Relaxed structures from a DFT study of CHCHCHCHCHCH2CHC adsorbed on Al-terminated θ-CuAl2(001)

They can include metastable forms and reference structures, such as a clean host or a free molecule. Learned potentials proposed many of the starting structures, and made any amorphous part.

A slab (Al64C8Cu24H8), relaxed in rev-vdW-DF2 with the first 48 atoms held:
104
Lattice="12.0884 0 0 0 12.0884 0 0 0 25" pbc="T T F"
Al 3.979 0.957 6
Al 10.023 0.957 6
Al 0.957 2.065 6
Al 7.001 2.065 6
Al 5.088 3.979 6
Al 11.132 3.979 6
Al 2.065 5.088 6
Al 8.11 5.088 6
Al 3.979 7.001 6
Al 10.023 7.001 6
Al 0.957 8.11 6
Al 7.001 8.11 6
Al 5.088 10.023 6
Al 11.132 10.023 6
Al 2.065 11.132 6
Al 8.11 11.132 6
Cu 0 0 7.218
Cu 6.044 0 7.218
Cu 3.022 3.022 7.218
Cu 9.066 3.022 7.218
Cu 0 6.044 7.218
Cu 6.044 6.044 7.218
Cu 3.022 9.066 7.218
Cu 9.066 9.066 7.218
Al 2.065 0.957 8.435
Al 8.11 0.957 8.435
Al 5.088 2.065 8.435
Al 11.132 2.065 8.435
Al 0.957 3.979 8.435
Al 7.001 3.979 8.435
Al 3.979 5.088 8.435
Al 10.023 5.088 8.435
Al 2.065 7.001 8.435
Al 8.11 7.001 8.435
Al 5.088 8.11 8.435
Al 11.132 8.11 8.435
Al 0.957 10.023 8.435
Al 7.001 10.023 8.435
Al 3.979 11.132 8.435
Al 10.023 11.132 8.435
Cu 0 0 9.653
Cu 6.044 0 9.653
Cu 3.022 3.022 9.653
Cu 9.066 3.022 9.653
Cu 0 6.044 9.653
Cu 6.044 6.044 9.653
Cu 3.022 9.066 9.653
Cu 9.066 9.066 9.653
Al 10.031 0.942 10.838
Al 0.975 2.07 10.821
Al 6.995 2.107 10.787
Al 5.085 4.008 10.8
Al 11.167 3.952 10.754
Al 3.936 6.953 10.838
Al 0.95 8.084 10.817
Al 7.001 8.127 10.791
Al 5.09 10.031 10.821
Al 11.148 9.992 10.792
Al 8.126 11.139 10.82
Al 3.969 0.955 10.851
Al 2.046 5.059 10.933
Al 8.114 5.094 10.858
Al 10.037 6.996 10.908
Al 2.055 11.119 10.852
Cu 6.034 0.054 12.138
Cu 3.083 3.023 12.138
Cu 9.088 2.989 12.078
Cu 12.072 6.024 12.126
Cu 6.04 6.067 12.095
Cu 3.016 9.048 12.138
Cu 9.105 9.038 12.149
Cu -0.001 12.078 12.131
Al 5.187 8.213 13.048
Al 0.764 9.841 13.032
Al 8.146 0.937 13.112
Al 2.067 0.967 13.144
Al 11.265 2.18 13.061
Al 5.372 2.309 13.064
Al 8.066 7.06 13.142
Al 7.032 10.071 13.134
Al 10.002 11.146 13.117
Al 3.917 11.19 13.105
Al 10.166 4.905 13.175
Al 2.04 7.019 13.167
Al 4.192 4.968 13.281
Al 1.07 4.012 13.412
Al 7.303 4.237 13.405
Al 11.006 7.945 13.519
C 8.546 5.546 14.369
C 2.925 5.831 14.548
C 1.846 4.922 15.122
H 3.435 6.47 15.3
H 1.142 7.572 15.396
C 9.342 5.485 15.498
C 0.624 5.539 15.646
C 0.311 6.869 15.565
C 11.06 7.485 15.555
H 2.213 4.078 15.734
H 9.433 4.527 16.038
H 11.939 4.846 16.008
H 11.087 8.495 16
C 9.924 6.683 16.216
H 9.085 7.384 16.378
H 10.263 6.355 17.215

A slab (Al64C8Cu24H8), relaxed in rev-vdW-DF2 with the first 48 atoms held:
104
Lattice="12.0884 0 0 0 12.0884 0 0 0 25" pbc="T T F"
Al 3.979 0.957 6
Al 10.023 0.957 6
Al 0.957 2.065 6
Al 7.001 2.065 6
Al 5.088 3.979 6
Al 11.132 3.979 6
Al 2.065 5.088 6
Al 8.11 5.088 6
Al 3.979 7.001 6
Al 10.023 7.001 6
Al 0.957 8.11 6
Al 7.001 8.11 6
Al 5.088 10.023 6
Al 11.132 10.023 6
Al 2.065 11.132 6
Al 8.11 11.132 6
Cu 0 0 7.218
Cu 6.044 0 7.218
Cu 3.022 3.022 7.218
Cu 9.066 3.022 7.218
Cu 0 6.044 7.218
Cu 6.044 6.044 7.218
Cu 3.022 9.066 7.218
Cu 9.066 9.066 7.218
Al 2.065 0.957 8.435
Al 8.11 0.957 8.435
Al 5.088 2.065 8.435
Al 11.132 2.065 8.435
Al 0.957 3.979 8.435
Al 7.001 3.979 8.435
Al 3.979 5.088 8.435
Al 10.023 5.088 8.435
Al 2.065 7.001 8.435
Al 8.11 7.001 8.435
Al 5.088 8.11 8.435
Al 11.132 8.11 8.435
Al 0.957 10.023 8.435
Al 7.001 10.023 8.435
Al 3.979 11.132 8.435
Al 10.023 11.132 8.435
Cu 0 0 9.653
Cu 6.044 0 9.653
Cu 3.022 3.022 9.653
Cu 9.066 3.022 9.653
Cu 0 6.044 9.653
Cu 6.044 6.044 9.653
Cu 3.022 9.066 9.653
Cu 9.066 9.066 9.653
Al 6.945 2.142 10.748
Al 3.921 0.962 10.806
Al 0.924 2.063 10.787
Al 11.131 3.975 10.803
Al 2.022 5.093 10.834
Al 8.117 5.101 10.826
Al 3.967 6.992 10.793
Al 10.031 7.016 10.819
Al 7.004 8.121 10.777
Al 5.132 10.022 10.764
Al 2.061 11.119 10.778
Al 8.119 11.143 10.841
Al 10.054 0.941 10.928
Al 5.029 4.04 10.915
Al 1.002 8.081 10.908
Al 11.162 9.96 10.853
Cu 5.989 0.057 12.048
Cu 3.146 9.048 12.066
Cu 9.055 9.075 12.092
Cu 12.07 11.98 12.111
Cu 9.152 2.966 12.205
Cu 2.971 3.088 12.174
Cu 5.98 6.078 12.178
Cu 12.082 6.081 12.199
Al 2.076 0.937 13.087
Al 7.987 1.03 13.079
Al 5.116 2.147 13.091
Al 0.661 3.706 13.066
Al 7.023 3.971 13.133
Al 9.967 5.108 13.115
Al 3.591 5.47 13.102
Al 8.066 6.999 13.111
Al 5.331 8.345 13.075
Al 4.013 11.151 13.099
Al 1.315 10.202 13.237
Al 7.152 10.301 13.346
Al 10.078 10.989 13.297
Al 10.741 7.852 13.432
Al 11.055 1.658 13.604
Al 1.756 7.4 13.552
C 8.407 11.54 14.336
C 0.933 8.883 14.693
C 11.551 8.801 15.09
H 0.411 11.358 15.219
C 10.842 10.089 15.407
C 11.416 11.35 15.402
C 8.341 0.164 15.509
C 10.861 0.627 15.524
H 1.609 9.131 15.541
H 9.806 9.977 15.748
H 11.361 8.081 15.911
H 11.616 1.256 16.027
H 7.395 0.211 16.077
C 9.509 0.803 16.201
H 9.297 1.876 16.373
H 9.538 0.363 17.223

A slab (Al64C8Cu24H8), relaxed in rev-vdW-DF2 with the first 48 atoms held:
104
Lattice="12.0884 0 0 0 12.0884 0 0 0 25" pbc="T T F"
Al 3.979 0.957 6
Al 10.023 0.957 6
Al 0.957 2.065 6
Al 7.001 2.065 6
Al 5.088 3.979 6
Al 11.132 3.979 6
Al 2.065 5.088 6
Al 8.11 5.088 6
Al 3.979 7.001 6
Al 10.023 7.001 6
Al 0.957 8.11 6
Al 7.001 8.11 6
Al 5.088 10.023 6
Al 11.132 10.023 6
Al 2.065 11.132 6
Al 8.11 11.132 6
Cu 0 0 7.218
Cu 6.044 0 7.218
Cu 3.022 3.022 7.218
Cu 9.066 3.022 7.218
Cu 0 6.044 7.218
Cu 6.044 6.044 7.218
Cu 3.022 9.066 7.218
Cu 9.066 9.066 7.218
Al 2.065 0.957 8.435
Al 8.11 0.957 8.435
Al 5.088 2.065 8.435
Al 11.132 2.065 8.435
Al 0.957 3.979 8.435
Al 7.001 3.979 8.435
Al 3.979 5.088 8.435
Al 10.023 5.088 8.435
Al 2.065 7.001 8.435
Al 8.11 7.001 8.435
Al 5.088 8.11 8.435
Al 11.132 8.11 8.435
Al 0.957 10.023 8.435
Al 7.001 10.023 8.435
Al 3.979 11.132 8.435
Al 10.023 11.132 8.435
Cu 0 0 9.653
Cu 6.044 0 9.653
Cu 3.022 3.022 9.653
Cu 9.066 3.022 9.653
Cu 0 6.044 9.653
Cu 6.044 6.044 9.653
Cu 3.022 9.066 9.653
Cu 9.066 9.066 9.653
Al 3.996 0.967 10.815
Al 10.024 0.961 10.796
Al 6.964 2.09 10.84
Al 2.084 5.093 10.77
Al 8.116 5.109 10.78
Al 3.97 6.981 10.794
Al 10.018 7.009 10.816
Al 6.974 8.137 10.792
Al 5.077 10.032 10.838
Al 11.165 10.012 10.809
Al 2.097 11.16 10.811
Al 8.121 11.153 10.833
Al 0.939 2.062 10.881
Al 5.076 3.962 10.854
Al 11.139 3.951 10.859
Al 0.965 8.101 10.858
Cu 0.04 0.013 12.111
Cu 2.993 2.994 12.117
Cu 9.053 3.035 12.137
Cu 6.036 6.041 12.073
Cu 3.027 9.008 12.142
Cu 9.075 9.088 12.114
Cu 6.059 0.009 12.157
Cu 0.01 6.037 12.154
Al 9.869 5.248 13.02
Al 8.192 0.89 13.091
Al 0.956 3.974 13.068
Al 7.008 3.986 13.064
Al 2.26 6.771 13.071
Al 8.021 7.081 13.146
Al 5.105 8.074 13.125
Al 11.175 8.171 13.102
Al 0.962 10.01 13.111
Al 6.953 9.95 13.091
Al 10.07 11.136 13.12
Al 3.88 11.168 13.065
Al 10.991 1.918 13.198
Al 2.042 0.973 13.29
Al 4.836 1.78 13.336
Al 4.161 4.897 13.298
C 5.609 3.326 14.323
C 11.918 3.017 14.622
H 11.321 3.853 15.027
H 0.945 0.486 15.336
C 1.599 1.375 15.372
C 5.045 4.016 15.374
C 0.845 2.589 15.495
H 2.938 3.861 15.742
H 5.494 4.959 15.731
C 2.863 1.147 16.085
C 3.873 3.51 16.211
H 3.07 0.095 16.309
H 1.107 3.255 16.331
C 3.847 2.022 16.403
H 4.744 1.608 16.877
H 3.909 4.017 17.193

A slab (Al64C8Cu24H8), relaxed in rev-vdW-DF2 with the first 48 atoms held:
104
Lattice="12.0884 0 0 0 12.0884 0 0 0 25" pbc="T T F"
Al 3.979 0.957 6
Al 10.023 0.957 6
Al 0.957 2.065 6
Al 7.001 2.065 6
Al 5.088 3.979 6
Al 11.132 3.979 6
Al 2.065 5.088 6
Al 8.11 5.088 6
Al 3.979 7.001 6
Al 10.023 7.001 6
Al 0.957 8.11 6
Al 7.001 8.11 6
Al 5.088 10.023 6
Al 11.132 10.023 6
Al 2.065 11.132 6
Al 8.11 11.132 6
Cu 0 0 7.218
Cu 6.044 0 7.218
Cu 3.022 3.022 7.218
Cu 9.066 3.022 7.218
Cu 0 6.044 7.218
Cu 6.044 6.044 7.218
Cu 3.022 9.066 7.218
Cu 9.066 9.066 7.218
Al 2.065 0.957 8.435
Al 8.11 0.957 8.435
Al 5.088 2.065 8.435
Al 11.132 2.065 8.435
Al 0.957 3.979 8.435
Al 7.001 3.979 8.435
Al 3.979 5.088 8.435
Al 10.023 5.088 8.435
Al 2.065 7.001 8.435
Al 8.11 7.001 8.435
Al 5.088 8.11 8.435
Al 11.132 8.11 8.435
Al 0.957 10.023 8.435
Al 7.001 10.023 8.435
Al 3.979 11.132 8.435
Al 10.023 11.132 8.435
Cu 0 0 9.653
Cu 6.044 0 9.653
Cu 3.022 3.022 9.653
Cu 9.066 3.022 9.653
Cu 0 6.044 9.653
Cu 6.044 6.044 9.653
Cu 3.022 9.066 9.653
Cu 9.066 9.066 9.653
Al 3.973 0.947 10.814
Al 10.011 0.944 10.815
Al 6.999 2.037 10.828
Al 0.935 2.077 10.82
Al 5.104 3.932 10.78
Al 11.125 3.974 10.824
Al 2.071 5.139 10.845
Al 8.129 5.12 10.835
Al 3.979 7.009 10.836
Al 0.955 8.113 10.782
Al 7.017 8.067 10.806
Al 5.11 9.97 10.795
Al 11.142 9.998 10.82
Al 2.077 11.143 10.824
Al 10.012 7.012 10.865
Al 8.119 11.116 10.865
Cu 9.041 3.046 12.137
Cu 3 3.06 12.135
Cu 6.042 5.986 12.078
Cu 12.06 6.044 12.115
Cu 3.04 9.078 12.1
Cu 6.069 12.016 12.146
Cu 0.014 12.08 12.118
Cu 9.033 9.042 12.159
Al 6.859 3.838 13.048
Al 3.955 5.127 13.043
Al 2.097 0.947 13.111
Al 8.166 0.909 13.111
Al 11.108 2.046 13.136
Al 0.85 3.911 13.075
Al 9.938 5.157 13.079
Al 6.742 9.773 13.07
Al 0.9 9.972 13.079
Al 10.027 11.141 13.122
Al 3.944 11.164 13.102
Al 5.026 1.977 13.16
Al 1.799 7.243 13.236
Al 11.132 8.103 13.233
Al 7.775 7.156 13.318
Al 4.809 7.781 13.385
C 3.258 6.522 14.382
C 9.097 6.291 14.553
C 10.018 7.29 15.177
H 8.66 5.585 15.287
H 9.642 8.316 15.316
H 11.242 4.889 15.704
C 3.285 6.286 15.732
C 11.246 7.047 15.774
C 11.865 5.761 15.934
H 4.185 5.866 16.211
H 11.768 7.916 16.189
C 1.036 5.517 16.388
H 1.339 4.471 16.51
H 1.74 7.555 16.525
C 2.112 6.527 16.669
H 2.449 6.434 17.716
